Relaxed crystal structures

Pb7SnTe8 (Fm-3m), relaxed in r2SCAN+rVV10:
{"group": "Fm-3m", "cell": {"a": 12.943}, "sites": [["Pb", "4a", 0, 0, 0], ["Pb", "24d", 0, 0.25, 0.25], ["Sn", "4b", 0.5, 0.5, 0.5], ["Te", "8c", 0.25, 0.25, 0.25], ["Te", "24e", 0.2527, 0, 0]]}

TlDyTe4 (P4/nbm), relaxed in r2SCAN+rVV10:
{"group": "P4/nbm", "origin": 2, "cell": {"a": 6.813, "c": 8.464}, "sites": [["Tl", "2a", 0.25, 0.25, 0], ["Dy", "2b", 0.25, 0.25, 0.5], ["Te", "8m", 0.1049, 0.8951, 0.2843]]}
